Relaxed structures from a DFT study of interstitial C near the interface of SiO2 on the polar faces of 4H-SiC

They can include metastable forms and reference structures, such as a clean host or a free molecule. Learned potentials proposed many of the starting structures, and made any amorphous part.

A periodic cell (C183H16O126Si240, net moment 2 μB), relaxed in HSE06:
565
Lattice="10.6704 11.089 0 -11.524 11.089 0 -0.8096 0.6209 25.9901" pbc="T T T"
C 4.055 4.631 0.507
C 3.627 15.727 0.5
C 3.161 7.62 0.62
C 4.501 12.722 0.642
C 2.733 18.714 0.637
C 0.962 5.297 0.727
C -4.95 6.861 0.709
C 6.155 6.857 0.697
C -2.836 9.028 0.705
C 8.268 9.03 0.709
C 2.307 10.558 0.748
C -3.571 12.135 0.736
C 7.53 12.134 0.74
C -6.596 12.721 0.655
C 0.536 16.39 0.73
C 1.881 2.38 0.77
C -1.09 3.05 0.8
C -1.924 6.063 0.809
C 0.164 8.283 0.79
C -5.801 9.815 0.789
C 5.3 9.815 0.776
C -8.786 10.56 0.771
C -0.69 11.198 0.759
C 10.418 11.202 0.779
C 1.451 13.471 0.752
C -1.517 14.14 0.797
C -4.498 14.978 0.787
C 6.597 14.977 0.786
C -2.344 17.156 0.814
C -0.25 19.379 0.816
Si 2.745 5.849 1.17
Si -7.902 13.985 1.239
Si 3.193 13.993 1.218
Si 2.318 16.941 1.177
Si -6.229 8.085 1.34
Si 4.875 8.079 1.316
Si 1.876 8.812 1.32
Si -4.073 10.325 1.276
Si 7.027 10.325 1.276
Si 4.026 11.041 1.349
Si -5.793 16.217 1.297
Si 5.301 16.217 1.298
Si 0.6 3.577 1.394
Si -2.369 4.316 1.398
Si -0.238 6.581 1.435
Si -3.253 7.319 1.353
Si -1.128 9.497 1.374
Si -7.07 11.043 1.37
Si 1.014 11.748 1.36
Si -10.071 11.75 1.392
Si -4.935 13.264 1.358
Si 6.161 13.262 1.354
Si 0.174 14.668 1.389
Si -2.793 15.408 1.398
Si -0.658 17.673 1.446
Si -3.676 18.409 1.354
Si 1.462 19.908 1.354
Si -1.549 20.589 1.388
Si -1.902 12.452 1.5
Si 9.199 12.453 1.509
C 2.745 5.84 3.122
C 3.188 14 3.134
C 2.318 16.932 3.129
C -3.231 7.316 3.235
C -6.226 8.071 3.222
C 4.88 8.061 3.19
C 1.879 8.794 3.199
C -4.072 10.311 3.194
C 7.027 10.312 3.194
C -7.068 11.036 3.247
C 4.018 11.032 3.229
C 1.013 11.754 3.23
C -4.938 13.24 3.241
C 6.158 13.237 3.24
C -7.909 13.987 3.166
C -5.801 16.2 3.198
C 5.293 16.198 3.199
C -3.654 18.409 3.237
C 1.473 19.894 3.24
C 0.614 3.607 3.269
C -2.371 4.352 3.269
C -0.235 6.566 3.286
C -1.11 9.518 3.255
C -10.06 11.757 3.269
C -1.936 12.476 3.332
C 9.169 12.475 3.342
C 0.187 14.699 3.265
C -2.794 15.447 3.268
C -0.653 17.661 3.297
C -1.531 20.611 3.268
Si 2.336 4.125 3.823
Si 4.443 6.341 3.821
Si 1.484 7.064 3.839
Si -4.513 8.57 3.837
Si 6.584 8.572 3.833
Si 3.586 9.272 3.8
Si 2.721 12.29 3.79
Si -6.221 14.477 3.845
Si 4.873 14.473 3.841
Si 1.91 15.214 3.821
Si 4.015 17.429 3.828
Si 0.205 1.894 3.928
Si -0.661 4.839 3.892
Si -3.668 5.592 3.857
Si -1.525 7.801 3.886
Si -7.495 9.307 3.87
Si 0.607 10.024 3.863
Si -2.381 10.749 3.897
Si 8.719 10.75 3.908
Si -5.36 11.518 3.864
Si 5.737 11.516 3.855
Si -8.344 12.269 3.861
Si -0.233 12.986 3.912
Si -3.236 13.723 3.891
Si 7.863 13.718 3.897
Si -1.084 15.933 3.896
Si -4.092 16.685 3.857
Si 1.066 18.161 3.856
Si -1.948 18.894 3.894
Si 0.188 21.115 3.886
C 2.341 4.127 5.733
C -3.661 5.592 5.748
C 4.452 6.35 5.731
C 1.477 7.058 5.732
C -4.512 8.565 5.736
C 6.585 8.568 5.736
C 3.574 9.242 5.659
C 2.693 12.302 5.656
C -6.217 14.475 5.744
C 4.88 14.466 5.744
C 1.918 15.211 5.738
C -4.085 16.689 5.748
C 4.024 17.431 5.731
C 0.199 1.897 5.8
C -0.662 4.841 5.767
C -1.521 7.804 5.767
C -7.491 9.305 5.762
C 0.61 10.028 5.762
C -2.383 10.755 5.777
C 8.716 10.755 5.787
C -5.359 11.508 5.755
C 5.712 11.497 5.762
C -8.341 12.264 5.762
C -0.252 12.993 5.782
C -3.24 13.726 5.768
C 7.86 13.713 5.777
C -1.083 15.94 5.773
C 1.067 18.162 5.75
C -1.941 18.898 5.776
C 0.195 21.12 5.778
Si 3.933 11.001 6.139
Si 0.64 3.629 6.381
Si -2.373 4.357 6.374
Si 2.76 5.847 6.38
Si -0.227 6.569 6.365
Si -3.239 7.325 6.363
Si -6.215 8.066 6.372
Si 4.878 8.084 6.364
Si 1.886 8.777 6.365
Si -1.098 9.529 6.395
Si -4.089 10.278 6.395
Si 7.007 10.272 6.411
Si -7.063 11.028 6.391
Si -10.041 11.759 6.406
Si 1.023 11.767 6.38
Si -1.965 12.488 6.381
Si 9.151 12.484 6.394
Si -4.948 13.231 6.377
Si 6.146 13.225 6.392
Si -7.914 13.985 6.387
Si 3.187 13.965 6.382
Si 0.211 14.716 6.379
Si -2.799 15.452 6.373
Si -5.798 16.205 6.36
Si 5.299 16.197 6.364
Si 2.335 16.93 6.384
Si -0.642 17.668 6.373
Si -3.661 18.42 6.367
Si 1.483 19.887 6.391
Si -1.51 20.622 6.404
C 3.533 10.897 7.866
C -5.366 5.115 8.25
C -0.227 6.564 8.24
C -3.238 7.332 8.238
C -2.79 15.449 8.25
C -5.795 16.209 8.243
C -0.63 17.67 8.249
C -3.651 18.424 8.244
C -1.498 1.397 8.266
C 0.656 3.634 8.258
C -2.343 4.373 8.251
C 2.768 5.854 8.279
C -6.207 8.066 8.266
C 4.895 8.102 8.278
C 1.838 8.728 8.263
C -9.173 8.795 8.281
C -1.106 9.532 8.279
C -4.091 10.283 8.286
C 7.117 10.266 8.302
C -7.06 11.026 8.287
C -10.032 11.763 8.295
C 0.945 11.785 8.277
C -1.988 12.492 8.252
C -4.956 13.224 8.258
C 6.226 13.276 8.273
C 3.21 13.946 8.3
C -7.909 13.982 8.285
C 0.226 14.714 8.258
C 2.338 16.928 8.281
C -1.468 20.621 8.286
Si -4.061 3.898 8.844
Si -1.933 6.116 8.826
C 4.522 11.159 8.779
Si -1.483 14.194 8.847
Si -4.531 14.951 8.836
Si -2.352 17.203 8.827
Si -1.041 3.114 8.854
Si 1.059 5.352 8.909
Si -4.932 6.835 8.891
Si -7.898 7.564 8.918
Si 3.189 7.583 8.924
Si 0.157 8.268 8.897
Si -2.813 9.046 8.901
Si -5.79 9.787 8.922
Si -8.757 10.524 8.917
Si 2.113 10.465 8.871
Si -11.741 11.269 8.914
Si -0.728 11.278 8.904
Si -3.671 12.014 8.915
Si 7.479 12.017 8.937
Si -6.645 12.747 8.94
Si -9.606 13.495 8.926
Si 1.487 13.478 8.933
Si -7.487 15.705 8.917
Si 3.609 15.698 8.923
Si 0.632 16.432 8.912
Si -5.354 17.922 8.893
Si -0.202 19.386 8.905
Si -3.159 20.125 8.914
Si 5.513 9.708 9.071
Si 4.587 12.913 9.096
C -1.031 3.099 10.715
C -1.923 6.128 10.675
C -1.462 14.181 10.707
C -4.532 14.936 10.685
C 6.58 14.954 10.698
C -2.349 17.209 10.674
C 1.063 5.349 10.819
C -4.923 6.836 10.787
C -7.894 7.571 10.822
C 3.212 7.576 10.829
C 0.198 8.298 10.786
C -2.799 9.048 10.794
C -5.783 9.787 10.825
C -8.76 10.528 10.805
C 2.336 10.529 10.755
C -11.751 11.277 10.806
C -0.67 11.277 10.795
C -3.645 12.014 10.824
C -9.606 13.504 10.831
C 1.499 13.502 10.839
C -7.476 15.703 10.823
C 3.62 15.709 10.832
C 0.635 16.431 10.82
C -5.342 17.914 10.793
C -0.213 19.383 10.794
C -3.194 20.132 10.811
C 5.387 9.735 10.937
C 7.464 12.016 10.853
C -6.639 12.743 10.868
C 4.491 12.819 10.983
Si -2.345 4.365 11.105
Si -2.782 15.443 11.091
Si -5.314 5.101 11.397
Si -0.247 6.567 11.398
Si -3.207 7.303 11.388
Si -9.186 8.803 11.421
Si 1.909 8.806 11.409
Si -1.081 9.545 11.391
Si -4.073 10.283 11.439
Si 4.056 11.008 11.437
Si -10.039 11.77 11.411
Si 1.054 11.767 11.399
Si -5.741 16.179 11.393
Si -0.672 17.65 11.398
Si -3.625 18.387 11.396
Si -1.484 20.632 11.407
Si -1.492 1.431 11.467
Si 0.617 3.628 11.459
Si 2.776 5.85 11.454
Si 4.924 8.037 11.515
Si -6.188 8.064 11.466
Si 7.072 10.277 11.496
Si -7.068 11.002 11.481
Si -1.935 12.517 11.453
Si -4.913 13.255 11.451
Si 6.221 13.284 11.512
Si -7.914 13.996 11.502
Si 0.186 14.711 11.458
Si 2.345 16.94 11.458
Si 3.179 14.021 11.552
C -2.34 4.34 12.828
C -2.776 15.428 12.814
C -5.267 5.085 13.278
C -0.272 6.538 13.297
C -3.185 7.272 13.282
C -9.205 8.8 13.293
C 1.89 8.803 13.283
C -1.073 9.56 13.259
C -4.069 10.282 13.326
C -10.032 11.772 13.267
C 1.061 11.766 13.256
C -5.696 16.17 13.273
C -0.7 17.621 13.297
C -3.609 18.359 13.292
C -1.488 20.65 13.275
C -1.493 1.458 13.445
C 0.579 3.632 13.41
C 2.797 5.862 13.358
C 4.933 8.045 13.442
C -6.168 8.058 13.406
C 7.052 10.286 13.372
C -7.067 10.983 13.403
C 4.031 10.983 13.386
C -1.933 12.542 13.427
C -4.893 13.268 13.381
C 6.226 13.278 13.43
C 0.145 14.716 13.409
C 2.365 16.951 13.362
C -7.93 14.015 13.463
C 3.157 14.025 13.498
Si -0.885 4.802 13.85
Si -3.443 5.441 13.798
Si -1.491 7.818 13.843
Si -1.321 15.881 13.843
Si -3.875 16.525 13.794
Si -2.714 2.89 13.903
Si -6.534 6.302 13.925
Si 4.565 6.292 13.938
Si 1.435 7.079 13.889
Si 0.626 10.048 13.875
Si -10.461 10.05 13.888
Si -2.359 10.776 13.925
Si -3.159 13.971 13.872
Si 1.004 18.166 13.895
Si -1.912 18.904 13.851
Si 0.244 1.88 13.997
Si 2.259 4.202 14.041
Si -4.423 8.528 13.958
Si 6.682 8.526 13.983
Si -7.53 9.218 14.034
Si 3.566 9.222 14.034
Si 8.758 10.781 13.957
Si -5.345 11.52 13.966
Si 5.753 11.52 13.978
Si -8.349 12.241 13.964
Si 2.746 12.234 13.96
Si -0.192 12.961 13.986
Si -6.164 14.503 13.962
Si 4.935 14.512 13.984
Si 1.82 15.293 14.056
C -2.35 4.425 15.145
C -2.794 15.494 15.131
H 1.277 7.155 15.337
H 0.84 18.243 15.342
O -1.548 7.947 15.472
O -10.408 10.22 15.531
O 0.67 10.211 15.52
O -1.962 19.029 15.482
O 4.798 6.145 15.564
O -6.305 6.172 15.555
O -4.096 8.563 15.587
O 7.019 8.558 15.611
O -2.354 10.513 15.555
O 8.774 10.511 15.585
O -5.455 11.535 15.582
O 5.615 11.522 15.592
O -8.557 12.122 15.594
O 2.532 12.101 15.588
O 0.01 12.743 15.645
O -6.003 14.708 15.594
O 5.098 14.736 15.611
O 0.445 1.665 15.656
O 2.001 4.489 15.656
O -7.764 8.942 15.651
O 3.321 8.945 15.651
O 1.545 15.591 15.666
Si -2.601 9.004 16.121
Si -3.008 20.088 16.139
H -2.363 4.473 16.229
Si -9.981 11.639 16.221
Si 1.106 11.626 16.212
H -2.81 15.533 16.216
Si -6.335 15.986 16.527
Si 4.753 16.02 16.531
H -0.697 1.774 17.086
Si 2.405 5.134 17.094
O 2.452 6.748 17.088
Si 3.076 8.248 17.11
Si -8.022 8.252 17.111
Si -5.305 11.843 17.145
H -1.125 12.855 17.085
Si 1.961 16.236 17.1
O 2.007 17.849 17.093
Si 5.788 11.84 17.151
O -4.071 12.863 17.324
O 7.023 12.864 17.317
O -7.645 15.647 17.409
O 3.441 15.671 17.405
O -4.841 5.298 17.67
O -2.345 8.945 17.689
O -6.634 12.562 17.743
O -5.253 16.351 17.663
O -2.751 20.028 17.706
O -6.567 8.189 17.795
O 4.533 8.198 17.793
O -9.87 11.499 17.822
O 1.222 11.487 17.813
O 4.459 12.557 17.751
O -1.08 1.561 17.946
O -5.04 10.411 17.866
O 6.07 10.414 17.874
O -1.504 12.639 17.945
O -9.016 9.105 18.061
O 2.075 9.091 18.063
O 1.507 4.59 18.323
O 1.071 15.688 18.332
Si -2.915 13.244 18.385
Si 8.175 13.251 18.38
O -2.399 3.784 18.509
O -2.812 14.865 18.517
Si -5.527 9.073 18.64
Si 5.576 9.075 18.642
O -2.159 6.48 18.709
O -2.582 17.564 18.714
Si -2.713 7.989 18.932
Si -9.623 10.322 18.937
Si 1.475 10.317 18.933
Si -3.134 19.071 18.943
O -4.322 8.078 19.042
O -4.745 19.165 19.042
Si -6.978 13.307 19.144
Si 4.119 13.312 19.146
Si -5.23 5.046 19.263
O -8.539 13.692 19.275
O 2.558 13.701 19.273
Si -5.652 16.123 19.257
O -6.053 14.574 19.433
O 5.045 14.581 19.419
Si -2.413 5.075 19.486
Si -2.835 16.158 19.491
Si 1.882 3.71 19.646
H -6.279 5.94 19.744
O 0.067 10.021 19.656
Si 1.453 14.805 19.65
H -6.697 17.029 19.723
O -0.363 21.105 19.653
O -3.348 12.542 19.777
O 7.744 12.551 19.774
O -6.244 9.554 19.99
O 4.861 9.56 19.991
O -3.884 5.233 20.141
O -4.308 16.314 20.14
O 0.526 3.009 20.182
O -8.594 10.658 20.163
O 2.509 10.658 20.154
O 0.1 14.098 20.189
O -2.052 8.595 20.259
O -6.57 12.248 20.282
O 4.523 12.258 20.291
O -2.476 19.673 20.274
O -1.317 4.849 20.643
Si -7.046 10.763 20.67
Si 4.055 10.768 20.669
O -1.742 15.94 20.651
Si -1.008 9.688 20.814
Si -1.434 20.776 20.815
O 2.434 4.654 20.871
O 2.005 15.75 20.875
Si -0.516 3.596 21.286
O -1.851 10.974 21.313
O 9.244 10.975 21.303
Si -2.851 12.25 21.279
Si 8.246 12.252 21.273
Si -0.942 14.685 21.292
O -1.555 2.457 21.73
O -1.984 13.546 21.732
O 1.048 6.689 21.756
O 0.62 17.787 21.762
O -0.242 9.007 22.068
O -0.664 20.106 22.073
Si 1.653 5.241 22.171
O -6.582 10.68 22.22
O 4.517 10.682 22.22
O -4.177 12.024 22.204
O 6.923 12.024 22.199
Si 1.224 16.337 22.174
O 0.413 4.212 22.482
O -0.013 15.305 22.488
Si 0.191 7.626 22.758
Si -0.235 18.725 22.765
Si -5.477 11.53 23.062
Si 5.625 11.531 23.06
O -1.129 6.785 23.218
O -1.556 17.883 23.222
O 2.532 5.494 23.506
O 2.105 16.594 23.505
O -6.305 12.66 23.835
O 4.801 12.667 23.83
O 1.144 7.908 24.04
O -2.271 4.456 24.122
O -2.699 15.554 24.124
O 0.714 19.008 24.051
O -7.411 14.787 24.238
O 3.68 14.791 24.23
O -1.344 2.031 24.337
O -6.023 5.995 24.318
O -7.172 8.182 24.285
O -4.432 8.249 24.296
O 3.933 8.186 24.276
O 2.366 10.11 24.33
O -2.396 10.374 24.345
O -4.939 10.656 24.298
O 6.166 10.658 24.294
O -0.012 11.258 24.334
O -1.781 13.123 24.327
O -6.453 17.081 24.314
O -4.852 19.34 24.292
O -8.723 10.116 24.351
O -11.102 11.251 24.353
O -8.9 12.669 24.381
O 2.202 12.665 24.363
O -2.815 21.466 24.357
Si -1.514 5.872 24.487
Si -1.938 16.969 24.49
Si -7.848 16.262 24.61
Si 3.249 16.268 24.607
Si 3.651 13.293 24.747
Si -5.788 7.515 24.833
Si 5.316 7.513 24.823
Si -8.666 8.563 24.779
Si 2.435 8.558 24.762
Si -3.793 9.675 24.842
Si 7.31 9.676 24.844
Si -7.447 13.291 24.759
Si -9.603 11.323 24.92
Si 1.491 11.321 24.898
Si -1.478 11.629 24.89
Si 9.628 11.629 24.907
Si -2.305 3.12 25.068
Si -2.736 14.213 25.064
O -0.108 5.662 25.308
O -0.532 16.759 25.309
O -2.556 6.755 25.366
O -4.087 13.235 25.352
O 7.016 13.231 25.357
O -2.975 17.855 25.373
H 0.553 14.11 25.648
H 0.989 3.007 25.666
H -0.683 8.854 25.687
H -6.642 10.446 25.687
H 4.469 10.451 25.673
H -5.277 15.587 25.683
H 5.819 15.586 25.682
H -1.08 19.955 25.712
